Relaxed surfaces of Ge2AsTe3 (Immm)

Miller indices refer to the conventional cell with roughly a = 4.2 Å, b = 6.1 Å, c = 12.5 Å. A slab's termination, or an adsorbate's site, needn't be the most stable one. Unless it was free, the lattice is the bulk crystal's, which may come from another functional.

A (110) slab (10 As, 20 Ge and 30 Te atoms), relaxed in r2SCAN+rVV10:
60
Lattice="7.139 0 0 -0.2564 12.5097 0 0 0 31.4555" pbc="T T F"
As 5.621 0.495 6.219
Ge 3.681 1.792 7.042
Ge 3.932 11.079 6.963
Te 5.976 1.838 8.494
Te 5.827 6.26 8.794
Te 5.776 10.341 8.795
Te 2.178 12.417 8.755
Te 2.355 4.283 8.878
Te 2.2 8.305 8.863
As 4.582 4.468 10.319
Ge 4.605 8.319 10.271
Ge 4.617 12.423 10.312
Ge 1.028 6.266 10.364
Ge 1.435 2.182 10.54
As 1.22 10.163 10.59
Te 3.592 2.027 12.23
Te -0.045 4.075 12.333
Te 3.517 6.19 12.275
Te -0.063 8.332 12.344
Te 3.397 10.326 12.311
Te -0.193 12.427 12.29
Ge 2.347 4.062 13.892
Ge 5.788 6.119 13.95
Ge 2.186 12.506 13.904
As 2.255 8.349 13.975
Ge 5.869 10.45 13.973
As 6.119 2.013 14.075
Te 1.161 2.005 15.708
Te 4.725 4.084 15.728
Te 1.149 6.164 15.747
Te 4.631 8.21 15.736
Te 1.027 10.339 15.728
Te 4.561 12.467 15.719
As 3.33 6.155 17.38
Ge 3.662 2.049 17.506
Ge 3.324 10.228 17.483
As -0.201 12.329 17.48
Ge -0.037 4.106 17.563
Ge -0.132 8.171 17.551
Te 2.356 4.094 19.123
Te 5.795 10.352 19.145
Te 2.117 12.346 19.111
Te 5.932 1.978 19.181
Te 5.857 6.141 19.226
Te 2.247 8.25 19.165
Ge 0.875 5.986 20.916
As 0.833 10.514 20.865
Ge 1.282 1.903 21.091
As 4.867 3.701 21.137
Ge 4.576 8.255 21.143
Ge 4.588 12.359 21.184
Te -0.045 3.885 22.578
Te -0.146 12.373 22.592
Te 3.622 1.908 22.661
Te -0.124 8.261 22.701
Te 3.417 10.337 22.661
Te 3.473 6.33 22.962
Ge 5.769 6.376 24.414
Ge 5.261 9.599 24.493
As 3.829 7.673 25.237

A (015) slab (16 As, 32 Ge and 48 Te atoms), relaxed in r2SCAN+rVV10:
96
Lattice="8.4589 0 0 2.1147 15.9981 0 0 0 32.4166" pbc="T T F"
As 9.933 14.395 6.479
Te 2.144 6.131 7.414
Te 6.376 6.15 7.422
Ge 3.467 13.228 7.366
Ge 8.687 12.632 7.719
Te 8.444 2.806 8.148
Te 4.242 2.797 8.172
Ge 6.362 8.722 8.511
Ge 2.153 8.761 8.504
Te 8.601 15.207 8.703
Te 4.227 15.293 8.939
As 4.183 5.345 9.009
As 8.437 5.376 8.981
Te 2.208 11.857 9.517
Te 6.319 11.786 9.77
Ge 2.047 2.146 9.929
Ge 6.343 2.21 9.909
Te 4.246 8.245 10.283
Te 8.495 8.281 10.259
Ge 6.195 14.431 10.731
Ge 2.115 14.515 10.652
Te 2.117 4.72 11.24
Te 6.346 4.687 11.237
As 8.375 11.255 11.404
As 4.43 11.071 11.693
Te 8.516 1.176 12.049
Te 4.233 1.205 12.088
Ge 2.112 7.451 12.497
Ge 6.34 7.474 12.469
Te 4.319 13.643 12.74
Te 8.452 13.637 12.735
Ge 4.168 3.908 12.988
Ge 8.454 3.888 13.044
Te 2.106 10.132 13.509
Te 6.303 10.153 13.49
As 2.137 0.584 13.759
As 6.304 0.506 13.958
Te 4.264 6.675 14.266
Te 8.445 6.658 14.251
Ge 6.354 12.96 14.633
Ge 2.018 12.822 14.733
Te 6.354 3.116 15.085
Te 2.116 3.156 15.101
Ge 4.219 9.41 15.358
Ge 8.6 9.375 15.503
Te 6.366 15.569 15.813
Te 10.519 15.59 15.791
As 2.104 5.774 16.176
As 6.354 5.869 16.241
Te 4.208 12.072 16.603
Te 8.514 12.051 16.626
Ge 8.317 2.269 16.914
Ge 4.24 2.234 17.058
Te 2.105 8.527 17.332
Te 6.343 8.487 17.316
Ge 8.556 14.819 17.684
Ge 4.22 14.681 17.783
Te 4.195 4.968 18.151
Te 8.473 4.985 18.166
As 2.155 11.137 18.459
As 6.321 11.059 18.658
Te 2.156 1.491 18.927
Te 6.353 1.511 18.907
Ge 4.291 7.735 19.428
Ge 8.464 7.755 19.373
Te 2.122 14.005 19.682
Te 6.255 13.998 19.677
Ge 2.118 4.169 19.948
Ge 6.347 4.193 19.919
Te 4.226 10.438 20.329
Te 8.402 10.467 20.368
As 4.029 0.573 20.724
As 0.084 0.388 21.012
Te 6.342 6.923 21.176
Te 2.113 6.956 21.179
Ge 4.378 13.211 21.686
Ge 8.458 13.126 21.765
Te 4.213 3.398 22.133
Te 8.423 3.362 22.158
Ge 2.115 9.433 22.507
Ge 6.411 9.498 22.487
Te 4.255 15.856 22.647
Te 8.366 15.785 22.9
As 4.276 6.298 23.408
As 8.481 6.268 23.436
Te 6.346 12.348 23.477
Te 1.972 12.435 23.714
Ge 2.097 2.921 23.906
Ge 6.306 2.882 23.913
Te 4.217 8.846 24.244
Te 8.474 8.837 24.269
Ge 10.346 15.009 24.698
Te 2.082 5.493 24.995
Te 6.314 5.513 25.002
Ge 7.107 14.414 25.051
As 9.1 13.246 25.938

A (013) slab (14 As, 28 Ge and 42 Te atoms), relaxed in r2SCAN+rVV10:
84
Lattice="8.4589 0 0 2.1147 10.7846 0 0 0 37.8427" pbc="T T F"
Ge 6.319 7.442 6.732
As 7.589 5.264 6.824
Ge 2.211 8.297 7.095
Te 4.246 7.15 8.549
Te 8.445 7.243 8.491
Te 2.134 3.578 8.632
Te 2.133 10.677 8.614
Te 4.265 0.053 8.7
Te 6.414 3.719 8.657
As 8.496 9.849 10.135
Ge 4.023 2.409 10.214
Ge 8.52 2.618 10.189
As 4.385 9.8 10.23
Ge 2.2 5.718 10.337
Ge 6.349 5.836 10.503
Te 2.181 1.234 12.04
Te 6.393 1.289 12.116
Te 4.265 4.898 12.089
Te 8.51 4.854 12.054
Te 2.12 8.522 12.083
Te 6.358 8.535 12.076
Ge 4.23 7.386 13.611
Ge 8.351 0.009 13.677
Ge 4.217 0.068 13.693
Ge 8.533 7.429 13.739
As 6.341 3.462 13.836
As 2.172 3.641 13.973
Te 4.236 2.628 15.503
Te 2.1 6.152 15.526
Te 4.28 9.778 15.535
Te 8.515 9.752 15.526
Te 8.474 2.609 15.551
Te 6.335 6.192 15.55
Ge 8.424 5.043 17.15
As 6.235 8.54 17.102
Ge 2.067 1.354 17.229
Ge 4.277 5.065 17.243
As 2.078 8.483 17.17
Ge 6.424 1.452 17.314
Te 4.228 0.241 18.905
Te 8.461 0.317 18.938
Te 6.324 3.84 18.944
Te 4.208 7.491 18.889
Te 8.479 7.503 18.899
Te 2.136 3.852 18.954
Ge 8.379 9.891 20.529
Ge 2.068 6.278 20.6
Ge 4.277 9.989 20.614
As 8.568 2.802 20.741
As 4.266 2.859 20.673
Ge 6.379 6.299 20.693
Te 2.065 1.564 22.308
Te 6.288 1.591 22.317
Te 4.244 5.191 22.317
Te 8.468 5.15 22.293
Te 2.108 8.715 22.339
Te 6.329 8.734 22.291
As 4.172 7.701 23.869
As 8.462 7.881 24.006
Ge 8.471 0.49 24.149
Ge 6.27 3.914 24.104
Ge 4.337 0.549 24.166
Ge 2.114 3.957 24.232
Te 8.41 10.054 25.727
Te 4.224 2.82 25.76
Te 8.445 2.808 25.767
Te 2.08 6.445 25.754
Te 6.293 6.488 25.788
Te 4.163 10.109 25.802
Ge 8.454 5.507 27.339
Ge 4.144 5.624 27.505
As 1.959 1.542 27.613
Ge 2.321 8.933 27.629
As 6.308 1.493 27.707
Ge 6.283 8.724 27.653
Te 8.423 0.505 29.143
Te 4.211 0.666 29.228
Te 8.39 7.624 29.185
Te 4.21 7.764 29.211
Te 2.099 4.193 29.294
Te 6.358 4.1 29.352
Ge 4.133 3.046 30.747
As 7.214 6.079 31.018
Ge 8.484 3.9 31.111

A (112) slab (10 As, 20 Ge and 30 Te atoms), relaxed in r2SCAN+rVV10:
60
Lattice="7.2661 0 0 -2.3423 14.0846 0 0 0 29.2656" pbc="T T F"
As 3.689 10.455 6.748
Te 0.098 9.638 7.538
Te 1.372 2.581 7.72
Ge 1.771 11.785 7.671
Te 3.673 8.17 8.121
Ge 2.375 5.088 8.252
Te 4.96 0.95 8.572
Ge 5.062 10.55 8.843
Ge 6.359 3.29 9.198
Te 0.083 6.127 9.347
Te -1.059 13.196 9.529
As 1.432 8.549 9.572
As 2.637 1.55 9.882
Te 2.458 11.424 10.358
Te 3.691 4.366 10.572
Ge 3.801 13.884 10.8
Ge 4.921 6.869 11.224
Te 0.089 2.553 11.631
Te -1.069 9.592 11.697
Ge 0.086 12.247 11.922
Ge 1.323 5.033 11.993
Te 2.586 7.879 12.546
Te 3.72 0.753 12.661
As 3.882 10.254 12.779
As 4.853 3.323 13.4
Te 6.115 5.993 13.56
Te 5.024 13.033 13.644
Ge 1.386 1.484 14.124
Ge 0.097 8.661 14.219
Te 2.509 4.226 14.552
Te 1.363 11.214 14.714
Ge 3.775 6.779 15.047
Ge 2.487 13.955 15.141
Te 6.114 2.406 15.621
Te 5.024 9.446 15.705
As -0.98 12.117 15.865
As -0.01 5.186 16.487
Te 2.494 0.602 16.605
Te 1.286 7.561 16.72
Ge 3.786 3.193 17.343
Ge 2.549 10.407 17.272
Te 4.941 5.848 17.569
Te 3.784 12.886 17.634
Ge -1.049 8.571 18.041
Ge 0.071 1.556 18.465
Te 0.181 11.073 18.693
Te 1.414 4.016 18.907
As 1.235 13.89 19.384
Te 4.931 2.244 19.737
As 2.44 6.89 19.693
Te 3.789 9.313 19.919
Ge 4.779 12.15 20.068
Ge 6.076 4.889 20.423
Te 1.254 0.405 20.693
Ge 1.497 10.352 21.014
Te 0.199 7.27 21.144
Te 2.501 12.858 21.545
Ge 2.102 3.654 21.595
Te 3.774 5.802 21.728
As 0.183 4.985 22.518

A (112) slab (14 As, 28 Ge and 42 Te atoms), relaxed in r2SCAN+rVV10:
84
Lattice="7.2661 0 0 -2.3423 14.0846 0 0 0 35.2679" pbc="T T F"
As 3.718 10.424 6.742
Te 0.229 9.663 7.581
Te 1.424 2.68 7.723
Ge 1.951 11.783 7.815
Ge 2.42 5.189 8.181
Te 3.845 8.215 8.399
Te 5.018 1.007 8.579
Ge 5.168 10.621 8.752
Ge 6.355 3.345 9.192
Te 0.193 6.209 9.437
Te -1.004 13.264 9.472
As 1.432 8.666 9.749
As 2.674 1.592 9.838
Te 3.745 4.495 10.531
Te 2.614 11.476 10.54
Ge 3.899 13.976 10.892
Ge 4.852 7.017 11.048
Te 0.133 2.637 11.621
Te -0.944 9.653 11.602
Ge 0.167 12.207 11.791
Ge 1.285 5.141 11.952
Te 2.649 7.905 12.617
Te 3.774 0.841 12.7
As 4.777 3.318 13.183
As 3.798 10.36 13.192
Te 6.166 6.107 13.511
Te 5.067 13.097 13.652
Ge 0.081 8.671 13.958
Ge 1.387 1.471 14.21
Te 2.573 4.256 14.564
Te 1.487 11.286 14.6
Ge 2.692 13.837 15.022
Ge 3.736 6.799 15.068
Te 5.035 9.526 15.603
Te 6.179 2.492 15.65
As -0.068 5.09 16.069
As -1.019 12.067 16.205
Te 2.547 0.609 16.685
Te 1.381 7.662 16.675
Ge 2.541 10.308 17.028
Ge 3.727 3.247 17.163
Te 4.958 5.88 17.599
Te 3.838 12.919 17.669
Ge 0.145 1.467 18.104
Ge -1.011 8.49 18.239
Te 1.326 4.105 18.582
Te 0.149 11.137 18.593
As 2.549 6.731 19.063
As 1.598 13.709 19.199
Te 4.959 2.222 19.618
Te 3.761 9.273 19.665
Ge 6.104 4.961 20.245
Ge 5.06 11.999 20.2
Te 1.299 0.458 20.704
Te 0.043 7.512 20.667
Ge 2.485 3.243 21.058
Ge 1.449 10.128 21.31
Te 3.729 5.701 21.616
Te 2.63 12.692 21.757
As 6.361 1.396 22.084
As 4.998 8.439 22.076
Te 0.098 3.874 22.568
Te -1.119 10.894 22.651
Ge 0.245 13.658 23.316
Ge 1.363 6.592 23.477
Te 3.74 2.077 23.647
Te 2.474 9.145 23.665
Ge 3.944 11.781 24.22
Ge 4.897 4.823 24.376
Te 0.128 0.219 24.737
Te -1.084 7.322 24.728
As 1.198 3.123 25.43
As 0.098 10.132 25.519
Te 2.534 5.535 25.796
Te 1.337 12.59 25.831
Ge 4.783 1.369 26.076
Ge 3.629 8.177 26.516
Te 6.12 3.707 26.689
Te 4.951 10.584 26.869
Ge -0.89 13.609 27.087
Te 2.449 2.034 27.545
Ge -0.421 7.016 27.453
Te 1.301 9.135 27.687
As 5.078 8.374 28.526

A (121) slab (5 As, 10 Ge and 15 Te atoms), relaxed in r2SCAN+rVV10 with the first 12 atoms held:
30
Lattice="7.139 0 0 -2.1885 9.0528 0 0 0 26.1377" pbc="T T F"
Te 3.563 0.076 11.09
Ge -1.115 4.61 11.087
Ge 2.428 2.672 11.882
Te 4.89 7.206 11.879
As 5.947 0.748 12.673
Te 1.283 5.274 12.673
Te 4.816 3.342 13.466
Ge 0.138 7.876 13.463
Te 1.192 1.42 14.255
Ge 3.681 5.939 14.259
As 0.061 4.015 15.049
Te 2.536 8.541 15.049
Ge 5.532 4.47 7.353
As -0.159 2.444 7.457
Te 3.795 7.738 7.95
Ge 5.005 1.197 8.443
Te 0.17 6 8.708
Te 3.682 3.998 9.429
Ge -1.069 8.279 9.561
As 2.698 6.478 10.049
Te -0.051 2.077 10.097
Te -1.098 6.527 15.831
Ge 3.717 2.233 16.108
Te 2.543 4.713 16.694
Ge 0.069 0.334 16.752
Te 6.113 2.775 17.396
As 1.457 7.696 17.529
Ge 4.742 5.633 18.076
Te 2.417 0.892 18.221
Te 3.679 8.063 18.893
